Relaxed structures: LaSeO3Cl

In LaSeO3Cl, a fraction x of the Se atoms was replaced by S. Every composition used one cell of 12 atoms with 2 of these sites, and the atoms and the lattice relaxed.

LaSeO3Cl (P21/m), relaxed in r2SCAN (our DFT code):
{"group": "P2_1/m", "cell": {"a": 5.707, "b": 7.354, "c": 6.767, "beta": 93.98}, "sites": [["Cl", "2e", 0.4623, 0.25, 0.8351], ["La", "2e", 0.0393, 0.75, 0.1448], ["O", "2e", 0.0191, 0.75, 0.4914], ["O", "4f", 0.0707, 0.0786, 0.1779], ["Se", "2e", 0.1737, 0.25, 0.3338]]}

LaSeO3Cl (P21/m), relaxed in LDA (Quantum ESPRESSO):
{"group": "P2_1/m", "cell": {"a": 5.584, "b": 7.254, "c": 6.617, "beta": 95.67}, "sites": [["Cl", "2e", 0.455, 0.25, 0.8294], ["La", "2e", 0.0444, 0.75, 0.1413], ["O", "2e", 0.0262, 0.75, 0.4904], ["O", "4f", 0.0816, 0.0763, 0.1794], ["Se", "2e", 0.1819, 0.25, 0.3445]]}

LaSeO3Cl (P21/m), relaxed in r2SCAN+D3(BJ)-ATM (our DFT code):
{"group": "P2_1/m", "cell": {"a": 5.68, "b": 7.336, "c": 6.739, "beta": 94.84}, "sites": [["Cl", "2e", 0.4601, 0.25, 0.8366], ["La", "2e", 0.0413, 0.75, 0.1443], ["O", "2e", 0.023, 0.75, 0.4921], ["O", "4f", 0.0732, 0.0783, 0.1794], ["Se", "2e", 0.1747, 0.25, 0.338]]}

La2SeSO6Cl2 (Pm), relaxed in PBEsol (our DFT code):
{"group": "Pm", "cell": {"a": 5.623, "b": 7.266, "c": 6.673, "beta": 94.19}, "sites": [["Cl", "1a", 0.4604, 0, 0.8347], ["Cl", "1b", 0.5284, 0.5, 0.1685], ["La", "1a", 0.9574, 0, 0.8518], ["La", "1b", 0.0271, 0.5, 0.1489], ["O", "1a", 0.9828, 0, 0.5082], ["O", "1b", 0.0089, 0.5, 0.5046], ["O", "2c", 0.0715, 0.1735, 0.1725], ["O", "2c", 0.9338, 0.3365, 0.816], ["S", "1b", 0.8445, 0.5, 0.6751], ["Se", "1a", 0.1799, 0, 0.3314]]}

La2SeSO6Cl2 (Pm), relaxed in LDA (Quantum ESPRESSO):
{"group": "Pm", "cell": {"a": 5.567, "b": 7.192, "c": 6.58, "beta": 94.97}, "sites": [["Cl", "1a", 0.4571, 0, 0.833], ["Cl", "1b", 0.5314, 0.5, 0.1667], ["La", "1a", 0.9547, 0, 0.8537], ["La", "1b", 0.03, 0.5, 0.1483], ["O", "1a", 0.9843, 0, 0.5082], ["O", "1b", 0.0047, 0.5, 0.5039], ["O", "2c", 0.0813, 0.1742, 0.1741], ["O", "2c", 0.9251, 0.3356, 0.8147], ["S", "1b", 0.8361, 0.5, 0.6716], ["Se", "1a", 0.1888, 0, 0.3369]]}

La2SeSO6Cl2 (Pm), relaxed in r2SCAN+D3(BJ)-ATM (our DFT code):
{"group": "Pm", "cell": {"a": 5.66, "b": 7.277, "c": 6.69, "beta": 94.47}, "sites": [["Cl", "1a", 0.4598, 0, 0.8386], ["Cl", "1b", 0.5291, 0.5, 0.1661], ["La", "1a", 0.9557, 0, 0.8499], ["La", "1b", 0.0285, 0.5, 0.1503], ["O", "1a", 0.9834, 0, 0.5053], ["O", "1b", 0.0097, 0.5, 0.5071], ["O", "2c", 0.0725, 0.1724, 0.1742], ["O", "2c", 0.9321, 0.3374, 0.8142], ["S", "1b", 0.8453, 0.5, 0.6743], ["Se", "1a", 0.1794, 0, 0.3316]]}

LaSO3Cl (P21/m), relaxed in PBEsol (our DFT code):
{"group": "P2_1/m", "cell": {"a": 5.595, "b": 7.211, "c": 6.633, "beta": 93.96}, "sites": [["Cl", "2e", 0.4677, 0.25, 0.8372], ["La", "2e", 0.0342, 0.75, 0.1536], ["O", "2e", 0.0094, 0.75, 0.5064], ["O", "4f", 0.0609, 0.0857, 0.1802], ["S", "2e", 0.1537, 0.25, 0.3205]]}

LaSO3Cl (P21/m), relaxed in r2SCAN+D3(BJ)-ATM (our DFT code):
{"group": "P2_1/m", "cell": {"a": 5.63, "b": 7.225, "c": 6.646, "beta": 95.5}, "sites": [["Cl", "2e", 0.4658, 0.25, 0.8444], ["La", "2e", 0.0373, 0.75, 0.1558], ["O", "2e", 0.0144, 0.75, 0.5098], ["O", "4f", 0.0629, 0.0867, 0.1831], ["S", "2e", 0.1514, 0.25, 0.3249]]}

LaSO3Cl (P21/m), relaxed in LDA (CP2K):
{"group": "P2_1/m", "cell": {"a": 5.561, "b": 7.162, "c": 6.561, "beta": 95.57}, "sites": [["Cl", "2e", 0.4601, 0.25, 0.8419], ["La", "2e", 0.0429, 0.75, 0.1516], ["O", "2e", 0.0145, 0.75, 0.5054], ["O", "4f", 0.0674, 0.0849, 0.1825], ["S", "2e", 0.1576, 0.25, 0.3291]]}
